Relaxed structures from a DFT study of the reaction Sn (adatom) + As (top layer) → Sn (top layer) + As (adatom) (incorporation of an adatom) on clean Si(001)-2×1, with its top layer of As

They can include metastable forms and reference structures, such as a clean host or a free molecule. Learned potentials proposed many of the starting structures, and made any amorphous part.

A slab (As16H32Si96Sn), relaxed in r2SCAN+rVV10 with the first 64 atoms held:
145
Lattice="15.3748 0 0 0 15.3748 0 0 0 25" pbc="T T F"
H 1.922 0.789 6
H 5.766 0.789 6
H 9.609 0.789 6
H 13.453 0.789 6
H 1.922 3.055 6
H 5.766 3.055 6
H 9.609 3.055 6
H 13.453 3.055 6
H 1.922 4.633 6
H 5.766 4.633 6
H 9.609 4.633 6
H 13.453 4.633 6
H 1.922 6.899 6
H 5.766 6.899 6
H 9.609 6.899 6
H 13.453 6.899 6
H 1.922 8.476 6
H 5.766 8.476 6
H 9.609 8.476 6
H 13.453 8.476 6
H 1.922 10.742 6
H 5.766 10.742 6
H 9.609 10.742 6
H 13.453 10.742 6
H 1.922 12.32 6
H 5.766 12.32 6
H 9.609 12.32 6
H 13.453 12.32 6
H 1.922 14.586 6
H 5.766 14.586 6
H 9.609 14.586 6
H 13.453 14.586 6
Si 1.922 1.922 6.968
Si 5.766 1.922 6.968
Si 9.609 1.922 6.968
Si 13.453 1.922 6.968
Si 1.922 5.766 6.968
Si 5.766 5.766 6.968
Si 9.609 5.766 6.968
Si 13.453 5.766 6.968
Si 1.922 9.609 6.968
Si 5.766 9.609 6.968
Si 9.609 9.609 6.968
Si 13.453 9.609 6.968
Si 1.922 13.453 6.968
Si 5.766 13.453 6.968
Si 9.609 13.453 6.968
Si 13.453 13.453 6.968
Si 0 1.922 8.327
Si 3.844 1.922 8.327
Si 7.687 1.922 8.327
Si 11.531 1.922 8.327
Si 0 5.766 8.327
Si 3.844 5.766 8.327
Si 7.687 5.766 8.327
Si 11.531 5.766 8.327
Si 0 9.609 8.327
Si 3.844 9.609 8.327
Si 7.687 9.609 8.327
Si 11.531 9.609 8.327
Si 0 13.453 8.327
Si 3.844 13.453 8.327
Si 7.687 13.453 8.327
Si 11.531 13.453 8.327
Si 3.848 0.001 9.684
Si 7.674 0.002 9.682
Si 11.54 0.002 9.675
Si 3.875 3.84 9.681
Si 7.654 3.845 9.69
Si 11.559 3.843 9.687
Si 15.332 3.843 9.674
Si 3.875 7.682 9.703
Si 7.687 7.685 9.699
Si 11.545 7.694 9.681
Si 15.371 7.689 9.677
Si 3.891 11.533 9.683
Si 7.652 11.531 9.691
Si 11.571 11.531 9.685
Si 15.333 11.532 9.678
Si 15.354 15.371 9.672
Si 1.912 3.841 10.945
Si 1.923 11.521 10.927
Si 1.903 0.04 11.002
Si 9.608 0.06 11.009
Si 9.603 3.889 10.982
Si 1.924 7.624 11.011
Si 9.627 7.665 11.027
Si 9.616 11.514 10.952
Si 5.758 3.841 11.124
Si 13.453 3.847 11.113
Si 5.788 7.731 11.116
Si 13.462 7.762 11.054
Si 13.459 11.531 11.136
Si 5.762 15.309 11.071
Si 13.447 15.306 11.057
Si 5.765 11.524 11.152
Si 1.924 9.596 12.236
Si 1.915 13.446 12.231
Si 9.622 13.461 12.227
Si 1.841 1.992 12.335
Si 9.597 9.612 12.301
Si 5.727 1.834 12.429
Si 13.432 1.829 12.398
Si 9.64 2.022 12.351
Si 1.901 5.672 12.361
Si 9.659 5.739 12.394
Si 13.464 5.86 12.393
Si 5.799 5.806 12.473
Si 13.454 9.627 12.546
Si 13.452 13.445 12.546
Si 5.8 9.626 12.583
Si 5.771 13.448 12.566
Si 3.723 1.831 13.704
Si 0.004 5.76 13.745
Si 3.799 5.804 13.726
Si 0.162 9.601 13.734
Si 3.687 9.605 13.734
Si 0.158 13.443 13.737
Si 3.669 13.435 13.742
Si 7.874 13.453 13.743
Si 11.375 13.451 13.739
Si 7.711 1.799 13.762
Si 11.52 1.944 13.761
Si 15.347 1.919 13.753
Si 11.575 5.821 13.772
Si 7.77 5.858 13.779
Si 7.845 9.618 13.831
Si 11.399 9.586 13.765
As 3.886 3.808 15.138
As 8.095 3.895 15.079
As 0.593 0 15.159
As 10.939 0.014 15.16
As 14.761 3.844 15.152
As 12.156 3.864 15.151
As 0.62 7.669 15.157
As 3.198 7.68 15.161
As 11.215 7.698 15.237
As 0.636 11.522 15.168
As 3.192 11.518 15.172
As 10.907 11.54 15.175
As 8.346 11.581 15.18
As 8.375 15.346 15.185
As 3.163 15.357 15.165
Sn 8.407 7.708 15.641
As 6.047 2.889 15.691

A slab (As16H32Si96Sn), relaxed in r2SCAN+rVV10 with the first 64 atoms held:
145
Lattice="15.3748 0 0 0 15.3748 0 0 0 25" pbc="T T F"
H 1.922 0.789 6
H 5.766 0.789 6
H 9.609 0.789 6
H 13.453 0.789 6
H 1.922 3.055 6
H 5.766 3.055 6
H 9.609 3.055 6
H 13.453 3.055 6
H 1.922 4.633 6
H 5.766 4.633 6
H 9.609 4.633 6
H 13.453 4.633 6
H 1.922 6.899 6
H 5.766 6.899 6
H 9.609 6.899 6
H 13.453 6.899 6
H 1.922 8.476 6
H 5.766 8.476 6
H 9.609 8.476 6
H 13.453 8.476 6
H 1.922 10.742 6
H 5.766 10.742 6
H 9.609 10.742 6
H 13.453 10.742 6
H 1.922 12.32 6
H 5.766 12.32 6
H 9.609 12.32 6
H 13.453 12.32 6
H 1.922 14.586 6
H 5.766 14.586 6
H 9.609 14.586 6
H 13.453 14.586 6
Si 1.922 1.922 6.968
Si 5.766 1.922 6.968
Si 9.609 1.922 6.968
Si 13.453 1.922 6.968
Si 1.922 5.766 6.968
Si 5.766 5.766 6.968
Si 9.609 5.766 6.968
Si 13.453 5.766 6.968
Si 1.922 9.609 6.968
Si 5.766 9.609 6.968
Si 9.609 9.609 6.968
Si 13.453 9.609 6.968
Si 1.922 13.453 6.968
Si 5.766 13.453 6.968
Si 9.609 13.453 6.968
Si 13.453 13.453 6.968
Si 0 1.922 8.327
Si 3.844 1.922 8.327
Si 7.687 1.922 8.327
Si 11.531 1.922 8.327
Si 0 5.766 8.327
Si 3.844 5.766 8.327
Si 7.687 5.766 8.327
Si 11.531 5.766 8.327
Si 0 9.609 8.327
Si 3.844 9.609 8.327
Si 7.687 9.609 8.327
Si 11.531 9.609 8.327
Si 0 13.453 8.327
Si 3.844 13.453 8.327
Si 7.687 13.453 8.327
Si 11.531 13.453 8.327
Si 3.89 0 9.683
Si 7.644 0 9.683
Si 11.577 0 9.677
Si 15.334 0 9.683
Si 3.897 3.841 9.682
Si 11.55 3.842 9.677
Si 15.347 3.837 9.668
Si 7.649 3.852 9.702
Si 3.898 7.687 9.695
Si 7.644 7.687 9.7
Si 11.549 7.687 9.689
Si 15.329 7.687 9.675
Si 3.898 11.533 9.682
Si 7.65 11.523 9.702
Si 11.55 11.533 9.677
Si 15.348 11.538 9.668
Si 1.924 0 10.933
Si 9.615 0 10.923
Si 1.934 3.837 10.927
Si 1.918 7.687 10.924
Si 1.934 11.538 10.927
Si 9.609 3.878 10.976
Si 9.597 7.687 10.977
Si 9.609 11.497 10.976
Si 13.454 0 11.144
Si 13.455 3.799 11.084
Si 13.445 7.687 11.122
Si 13.455 11.575 11.084
Si 5.764 0 11.154
Si 5.757 3.853 11.172
Si 5.769 7.687 11.19
Si 5.758 11.521 11.172
Si 1.926 1.921 12.232
Si 9.615 1.92 12.223
Si 1.923 5.764 12.217
Si 1.923 9.611 12.216
Si 1.926 13.454 12.232
Si 9.615 13.454 12.223
Si 9.583 5.793 12.322
Si 9.582 9.581 12.322
Si 13.438 5.705 12.456
Si 13.437 9.67 12.456
Si 5.772 1.92 12.574
Si 13.45 1.918 12.553
Si 5.77 5.763 12.618
Si 5.771 9.611 12.618
Si 5.772 13.455 12.574
Si 13.45 13.457 12.553
Si 0.108 5.665 13.641
Si 0.108 9.711 13.641
Si 0.162 1.917 13.733
Si 7.872 1.898 13.743
Si 11.366 1.917 13.739
Si 11.448 5.712 13.723
Si 11.448 9.662 13.723
Si 0.163 13.459 13.733
Si 3.674 13.453 13.75
Si 7.873 13.476 13.744
Si 11.366 13.457 13.739
Si 3.673 1.921 13.75
Si 3.631 5.778 13.787
Si 3.631 9.596 13.787
Si 7.831 5.751 13.873
Si 7.831 9.623 13.873
As 0.319 7.689 14.917
As 11.565 7.687 15.116
As 0.632 0 15.167
As 3.19 0 15.176
As 8.341 0 15.169
As 10.9 0 15.172
As 0.602 3.844 15.167
As 3.163 3.838 15.183
As 8.35 3.773 15.183
As 10.92 3.828 15.18
As 3.04 7.687 15.239
As 0.602 11.532 15.167
As 3.164 11.537 15.182
As 10.921 11.546 15.18
As 8.351 11.602 15.183
Sn 8.454 7.687 15.658
As 13.63 7.692 16.46

A slab (As16H32Si96Sn), relaxed in r2SCAN+rVV10 with the first 64 atoms held:
145
Lattice="15.3748 0 0 0 15.3748 0 0 0 25" pbc="T T F"
H 1.922 0.789 6
H 5.766 0.789 6
H 9.609 0.789 6
H 13.453 0.789 6
H 1.922 3.055 6
H 5.766 3.055 6
H 9.609 3.055 6
H 13.453 3.055 6
H 1.922 4.633 6
H 5.766 4.633 6
H 9.609 4.633 6
H 13.453 4.633 6
H 1.922 6.899 6
H 5.766 6.899 6
H 9.609 6.899 6
H 13.453 6.899 6
H 1.922 8.476 6
H 5.766 8.476 6
H 9.609 8.476 6
H 13.453 8.476 6
H 1.922 10.742 6
H 5.766 10.742 6
H 9.609 10.742 6
H 13.453 10.742 6
H 1.922 12.32 6
H 5.766 12.32 6
H 9.609 12.32 6
H 13.453 12.32 6
H 1.922 14.586 6
H 5.766 14.586 6
H 9.609 14.586 6
H 13.453 14.586 6
Si 1.922 1.922 6.968
Si 5.766 1.922 6.968
Si 9.609 1.922 6.968
Si 13.453 1.922 6.968
Si 1.922 5.766 6.968
Si 5.766 5.766 6.968
Si 9.609 5.766 6.968
Si 13.453 5.766 6.968
Si 1.922 9.609 6.968
Si 5.766 9.609 6.968
Si 9.609 9.609 6.968
Si 13.453 9.609 6.968
Si 1.922 13.453 6.968
Si 5.766 13.453 6.968
Si 9.609 13.453 6.968
Si 13.453 13.453 6.968
Si 0 1.922 8.327
Si 3.844 1.922 8.327
Si 7.687 1.922 8.327
Si 11.531 1.922 8.327
Si 0 5.766 8.327
Si 3.844 5.766 8.327
Si 7.687 5.766 8.327
Si 11.531 5.766 8.327
Si 0 9.609 8.327
Si 3.844 9.609 8.327
Si 7.687 9.609 8.327
Si 11.531 9.609 8.327
Si 0 13.453 8.327
Si 3.844 13.453 8.327
Si 7.687 13.453 8.327
Si 11.531 13.453 8.327
Si 3.889 0 9.682
Si 7.643 0 9.682
Si 11.581 0 9.677
Si 15.336 0 9.683
Si 3.874 3.848 9.695
Si 7.649 3.842 9.682
Si 11.555 3.84 9.674
Si 15.355 3.843 9.681
Si 3.896 7.687 9.698
Si 7.644 7.687 9.688
Si 11.556 7.687 9.687
Si 15.337 7.687 9.681
Si 3.874 11.527 9.695
Si 7.649 11.533 9.682
Si 11.555 11.534 9.674
Si 15.355 11.532 9.681
Si 1.925 0 10.934
Si 9.616 0 10.918
Si 1.922 7.687 10.945
Si 1.92 3.882 10.986
Si 9.605 3.862 10.953
Si 9.597 7.687 10.959
Si 1.92 11.493 10.986
Si 9.605 11.513 10.953
Si 13.458 0 11.146
Si 5.768 3.833 11.135
Si 13.453 3.801 11.09
Si 13.448 7.687 11.126
Si 5.768 11.542 11.135
Si 13.453 11.574 11.09
Si 5.763 0 11.152
Si 5.78 7.688 11.174
Si 1.927 1.926 12.235
Si 9.614 1.918 12.218
Si 1.927 13.449 12.235
Si 9.614 13.457 12.218
Si 1.915 5.821 12.317
Si 9.556 5.777 12.281
Si 1.915 9.554 12.317
Si 9.556 9.597 12.281
Si 13.453 5.707 12.464
Si 13.453 9.668 12.464
Si 5.77 1.92 12.565
Si 13.458 1.918 12.557
Si 5.807 5.729 12.556
Si 5.806 9.645 12.556
Si 5.771 13.455 12.565
Si 13.458 13.457 12.557
Si 0.171 1.919 13.743
Si 3.678 1.927 13.75
Si 7.869 1.896 13.734
Si 11.367 1.91 13.731
Si 0.064 5.737 13.744
Si 11.416 5.674 13.66
Si 0.064 9.638 13.744
Si 11.415 9.7 13.66
Si 3.678 13.447 13.75
Si 0.171 13.456 13.742
Si 7.869 13.479 13.734
Si 11.367 13.464 13.732
Si 7.828 5.744 13.845
Si 3.744 5.789 13.769
Si 3.744 9.586 13.769
Si 7.828 9.631 13.845
As 11.207 7.687 14.99
As 0.643 0 15.175
As 3.198 0 15.175
As 8.336 0 15.162
As 10.895 0 15.17
As 0.632 3.843 15.173
As 8.342 3.774 15.169
As 10.906 3.827 15.161
As 3.197 3.855 15.172
As 0.051 7.688 15.2
As 3.648 7.687 15.235
As 0.632 11.532 15.173
As 3.197 11.52 15.173
As 10.906 11.547 15.161
As 8.342 11.601 15.169
Sn 8.269 7.688 15.663
As 13.246 7.692 16.402

A slab (As16H32Si96Sn), relaxed in r2SCAN+rVV10 with the first 64 atoms held:
145
Lattice="15.3748 0 0 0 15.3748 0 0 0 25" pbc="T T F"
H 1.922 0.789 6
H 5.766 0.789 6
H 9.609 0.789 6
H 13.453 0.789 6
H 1.922 3.055 6
H 5.766 3.055 6
H 9.609 3.055 6
H 13.453 3.055 6
H 1.922 4.633 6
H 5.766 4.633 6
H 9.609 4.633 6
H 13.453 4.633 6
H 1.922 6.899 6
H 5.766 6.899 6
H 9.609 6.899 6
H 13.453 6.899 6
H 1.922 8.476 6
H 5.766 8.476 6
H 9.609 8.476 6
H 13.453 8.476 6
H 1.922 10.742 6
H 5.766 10.742 6
H 9.609 10.742 6
H 13.453 10.742 6
H 1.922 12.32 6
H 5.766 12.32 6
H 9.609 12.32 6
H 13.453 12.32 6
H 1.922 14.586 6
H 5.766 14.586 6
H 9.609 14.586 6
H 13.453 14.586 6
Si 1.922 1.922 6.968
Si 5.766 1.922 6.968
Si 9.609 1.922 6.968
Si 13.453 1.922 6.968
Si 1.922 5.766 6.968
Si 5.766 5.766 6.968
Si 9.609 5.766 6.968
Si 13.453 5.766 6.968
Si 1.922 9.609 6.968
Si 5.766 9.609 6.968
Si 9.609 9.609 6.968
Si 13.453 9.609 6.968
Si 1.922 13.453 6.968
Si 5.766 13.453 6.968
Si 9.609 13.453 6.968
Si 13.453 13.453 6.968
Si 0 1.922 8.327
Si 3.844 1.922 8.327
Si 7.687 1.922 8.327
Si 11.531 1.922 8.327
Si 0 5.766 8.327
Si 3.844 5.766 8.327
Si 7.687 5.766 8.327
Si 11.531 5.766 8.327
Si 0 9.609 8.327
Si 3.844 9.609 8.327
Si 7.687 9.609 8.327
Si 11.531 9.609 8.327
Si 0 13.453 8.327
Si 3.844 13.453 8.327
Si 7.687 13.453 8.327
Si 11.531 13.453 8.327
Si 15.331 0 9.682
Si 3.883 3.842 9.685
Si 7.648 3.846 9.695
Si 11.554 3.85 9.7
Si 15.327 3.843 9.683
Si 3.883 7.681 9.681
Si 7.649 7.684 9.684
Si 11.58 7.675 9.683
Si 15.334 7.686 9.684
Si 3.874 11.541 9.668
Si 7.652 11.534 9.679
Si 11.596 11.543 9.667
Si 15.339 11.533 9.68
Si 3.884 15.373 9.686
Si 7.644 15.372 9.69
Si 11.564 15.369 9.693
Si 1.919 0.001 10.936
Si 1.917 3.844 10.933
Si 1.923 7.689 10.937
Si 9.616 7.652 10.933
Si 1.924 11.529 10.937
Si 9.637 11.547 10.903
Si 9.594 3.873 10.985
Si 9.598 15.359 10.961
Si 13.453 0.002 11.148
Si 5.763 7.668 11.139
Si 13.466 11.534 11.142
Si 5.749 11.551 11.112
Si 5.764 0.001 11.156
Si 5.761 3.839 11.153
Si 13.448 3.845 11.15
Si 13.458 7.684 11.153
Si 9.702 9.612 12.143
Si 1.919 1.923 12.231
Si 9.609 1.918 12.241
Si 1.912 5.765 12.231
Si 1.939 9.609 12.238
Si 1.919 13.452 12.231
Si 9.568 5.788 12.337
Si 9.603 13.424 12.276
Si 5.721 9.63 12.481
Si 5.761 1.918 12.575
Si 13.453 1.923 12.566
Si 5.752 5.75 12.584
Si 13.444 5.76 12.572
Si 13.475 9.617 12.554
Si 5.742 13.447 12.572
Si 13.462 13.456 12.559
Si 7.845 9.617 13.481
Si 0.167 1.923 13.746
Si 0.162 5.768 13.747
Si 3.661 5.762 13.746
Si 0.181 9.61 13.742
Si 11.404 9.588 13.743
Si 0.17 13.451 13.747
Si 3.667 1.922 13.751
Si 7.856 1.893 13.753
Si 11.365 1.922 13.752
Si 11.378 5.794 13.796
Si 3.691 9.613 13.755
Si 3.661 13.449 13.755
Si 11.387 13.441 13.759
Si 7.819 13.496 13.793
Si 7.782 5.684 13.867
As 8.371 11.373 14.986
As 0.639 0 15.172
As 3.193 0.001 15.179
As 8.349 0.001 15.207
As 0.636 3.845 15.175
As 3.191 3.844 15.176
As 8.335 3.757 15.22
As 10.897 3.833 15.192
As 0.649 7.69 15.171
As 3.21 7.686 15.175
As 0.645 11.529 15.174
As 3.206 11.529 15.184
As 10.936 11.514 15.175
As 10.908 15.368 15.181
As 11.124 7.717 15.25
Sn 8.378 7.873 15.284
As 7.602 9.94 16.807

A slab (As16H32Si96Sn), relaxed in r2SCAN+rVV10 with the first 64 atoms held:
145
Lattice="15.3748 0 0 0 15.3748 0 0 0 25" pbc="T T F"
H 1.922 0.789 6
H 5.766 0.789 6
H 9.609 0.789 6
H 13.453 0.789 6
H 1.922 3.055 6
H 5.766 3.055 6
H 9.609 3.055 6
H 13.453 3.055 6
H 1.922 4.633 6
H 5.766 4.633 6
H 9.609 4.633 6
H 13.453 4.633 6
H 1.922 6.899 6
H 5.766 6.899 6
H 9.609 6.899 6
H 13.453 6.899 6
H 1.922 8.476 6
H 5.766 8.476 6
H 9.609 8.476 6
H 13.453 8.476 6
H 1.922 10.742 6
H 5.766 10.742 6
H 9.609 10.742 6
H 13.453 10.742 6
H 1.922 12.32 6
H 5.766 12.32 6
H 9.609 12.32 6
H 13.453 12.32 6
H 1.922 14.586 6
H 5.766 14.586 6
H 9.609 14.586 6
H 13.453 14.586 6
Si 1.922 1.922 6.968
Si 5.766 1.922 6.968
Si 9.609 1.922 6.968
Si 13.453 1.922 6.968
Si 1.922 5.766 6.968
Si 5.766 5.766 6.968
Si 9.609 5.766 6.968
Si 13.453 5.766 6.968
Si 1.922 9.609 6.968
Si 5.766 9.609 6.968
Si 9.609 9.609 6.968
Si 13.453 9.609 6.968
Si 1.922 13.453 6.968
Si 5.766 13.453 6.968
Si 9.609 13.453 6.968
Si 13.453 13.453 6.968
Si 0 1.922 8.327
Si 3.844 1.922 8.327
Si 7.687 1.922 8.327
Si 11.531 1.922 8.327
Si 0 5.766 8.327
Si 3.844 5.766 8.327
Si 7.687 5.766 8.327
Si 11.531 5.766 8.327
Si 0 9.609 8.327
Si 3.844 9.609 8.327
Si 7.687 9.609 8.327
Si 11.531 9.609 8.327
Si 0 13.453 8.327
Si 3.844 13.453 8.327
Si 7.687 13.453 8.327
Si 11.531 13.453 8.327
Si 3.875 0.003 9.675
Si 7.636 0.001 9.674
Si 11.577 0 9.678
Si 15.325 -0.001 9.686
Si 3.88 3.841 9.677
Si 7.636 3.842 9.676
Si 11.567 3.846 9.686
Si 15.332 3.841 9.678
Si 3.903 7.686 9.686
Si 7.661 7.693 9.703
Si 11.566 7.686 9.695
Si 15.335 7.687 9.683
Si 3.888 11.537 9.672
Si 7.658 11.527 9.694
Si 11.57 11.528 9.691
Si 15.332 11.532 9.686
Si 1.915 0.004 10.932
Si 1.919 3.845 10.93
Si 9.594 3.847 10.93
Si 1.932 7.685 10.925
Si 1.928 11.543 10.925
Si 9.606 15.37 10.909
Si 9.622 7.677 10.991
Si 9.621 11.498 10.973
Si 5.75 0.013 11.13
Si 5.754 3.843 11.135
Si 13.457 3.835 11.14
Si 13.451 7.669 11.148
Si 5.76 11.547 11.133
Si 5.78 7.693 11.167
Si 13.449 11.543 11.157
Si 13.447 15.368 11.158
Si 1.916 1.925 12.229
Si 9.599 1.913 12.206
Si 1.927 5.767 12.226
Si 1.974 9.616 12.205
Si 1.912 13.459 12.229
Si 9.596 13.46 12.215
Si 9.551 5.74 12.272
Si 9.612 9.586 12.33
Si 5.745 13.477 12.538
Si 5.756 1.924 12.551
Si 13.449 1.92 12.567
Si 5.777 5.744 12.559
Si 13.471 5.743 12.565
Si 5.789 9.646 12.553
Si 13.507 9.588 12.556
Si 13.433 13.454 12.593
Si 0.167 1.927 13.746
Si 3.67 1.925 13.739
Si 7.848 1.906 13.718
Si 11.345 1.905 13.727
Si 11.37 5.602 13.7
Si 0.183 5.768 13.745
Si 3.689 5.762 13.725
Si 0.235 9.633 13.718
Si 3.71 9.622 13.731
Si 3.67 13.465 13.734
Si 7.826 13.519 13.704
Si 7.806 5.737 13.821
Si 7.809 9.676 13.825
Si 0.166 13.458 13.751
Si 11.318 13.508 13.761
Si 11.389 9.874 13.87
As 10.912 7.532 15.039
As 0.689 7.704 15.147
As 3.257 7.689 15.149
As 0.643 0.006 15.175
As 3.2 0.006 15.168
As 8.299 0.02 15.152
As 10.862 0.033 15.175
As 0.651 3.849 15.174
As 3.208 3.849 15.163
As 8.296 3.771 15.167
As 10.859 3.771 15.184
As 12.979 8.648 15.152
As 0.666 11.533 15.17
As 3.226 11.541 15.16
As 8.194 11.667 15.165
As 10.727 11.701 15.273
Sn 8.137 7.716 15.612

A slab (As16H32Si96Sn), relaxed in r2SCAN+rVV10 with the first 64 atoms held:
145
Lattice="15.3748 0 0 0 15.3748 0 0 0 25" pbc="T T F"
H 1.922 0.789 6
H 5.766 0.789 6
H 9.609 0.789 6
H 13.453 0.789 6
H 1.922 3.055 6
H 5.766 3.055 6
H 9.609 3.055 6
H 13.453 3.055 6
H 1.922 4.633 6
H 5.766 4.633 6
H 9.609 4.633 6
H 13.453 4.633 6
H 1.922 6.899 6
H 5.766 6.899 6
H 9.609 6.899 6
H 13.453 6.899 6
H 1.922 8.476 6
H 5.766 8.476 6
H 9.609 8.476 6
H 13.453 8.476 6
H 1.922 10.742 6
H 5.766 10.742 6
H 9.609 10.742 6
H 13.453 10.742 6
H 1.922 12.32 6
H 5.766 12.32 6
H 9.609 12.32 6
H 13.453 12.32 6
H 1.922 14.586 6
H 5.766 14.586 6
H 9.609 14.586 6
H 13.453 14.586 6
Si 1.922 1.922 6.968
Si 5.766 1.922 6.968
Si 9.609 1.922 6.968
Si 13.453 1.922 6.968
Si 1.922 5.766 6.968
Si 5.766 5.766 6.968
Si 9.609 5.766 6.968
Si 13.453 5.766 6.968
Si 1.922 9.609 6.968
Si 5.766 9.609 6.968
Si 9.609 9.609 6.968
Si 13.453 9.609 6.968
Si 1.922 13.453 6.968
Si 5.766 13.453 6.968
Si 9.609 13.453 6.968
Si 13.453 13.453 6.968
Si 0 1.922 8.327
Si 3.844 1.922 8.327
Si 7.687 1.922 8.327
Si 11.531 1.922 8.327
Si 0 5.766 8.327
Si 3.844 5.766 8.327
Si 7.687 5.766 8.327
Si 11.531 5.766 8.327
Si 0 9.609 8.327
Si 3.844 9.609 8.327
Si 7.687 9.609 8.327
Si 11.531 9.609 8.327
Si 0 13.453 8.327
Si 3.844 13.453 8.327
Si 7.687 13.453 8.327
Si 11.531 13.453 8.327
Si 3.887 0 9.682
Si 7.647 0 9.683
Si 11.58 0 9.679
Si 15.334 0 9.683
Si 3.881 3.84 9.677
Si 7.644 3.843 9.681
Si 11.576 3.844 9.679
Si 15.336 3.841 9.678
Si 3.894 7.687 9.693
Si 7.65 7.687 9.697
Si 11.556 7.687 9.703
Si 15.326 7.687 9.688
Si 3.881 11.535 9.677
Si 7.644 11.532 9.681
Si 11.576 11.531 9.679
Si 15.336 11.534 9.678
Si 1.924 0 10.932
Si 9.617 0 10.925
Si 1.921 3.842 10.932
Si 9.612 3.852 10.927
Si 1.921 7.687 10.933
Si 1.921 11.533 10.932
Si 9.612 11.523 10.927
Si 9.597 7.687 10.988
Si 5.765 0 11.147
Si 13.457 0 11.149
Si 5.755 3.831 11.136
Si 13.461 3.834 11.137
Si 5.755 11.544 11.136
Si 13.46 11.541 11.138
Si 5.777 7.687 11.172
Si 13.445 7.687 11.16
Si 1.925 1.921 12.229
Si 9.619 1.924 12.217
Si 1.918 5.764 12.228
Si 1.918 9.611 12.228
Si 1.925 13.454 12.229
Si 9.619 13.451 12.217
Si 9.589 5.745 12.279
Si 9.589 9.63 12.279
Si 5.768 1.917 12.564
Si 13.459 1.92 12.564
Si 5.754 5.733 12.56
Si 13.463 5.743 12.557
Si 5.754 9.642 12.56
Si 13.463 9.631 12.557
Si 5.768 13.458 12.564
Si 13.459 13.455 12.564
Si 0.174 1.921 13.743
Si 3.676 1.92 13.744
Si 7.869 1.89 13.731
Si 11.366 1.919 13.74
Si 0.171 5.76 13.745
Si 3.668 5.757 13.74
Si 0.171 9.615 13.745
Si 3.668 9.617 13.74
Si 0.175 13.454 13.743
Si 3.676 13.454 13.744
Si 7.869 13.485 13.731
Si 11.366 13.455 13.74
Si 7.807 5.602 13.785
Si 11.386 5.676 13.754
Si 11.386 9.699 13.754
Si 7.808 9.773 13.784
As 11.169 7.687 15.089
As 0.645 0 15.171
As 3.202 0 15.172
As 8.334 0 15.158
As 10.894 0 15.165
As 8.331 3.737 15.212
As 0.643 3.84 15.174
As 3.2 3.841 15.172
As 10.889 3.802 15.217
As 0.644 7.688 15.169
As 3.204 7.687 15.162
As 0.643 11.535 15.174
As 3.2 11.533 15.172
As 8.331 11.638 15.211
As 10.889 11.572 15.218
Sn 8.319 7.687 15.26
As 9.988 7.686 17.166
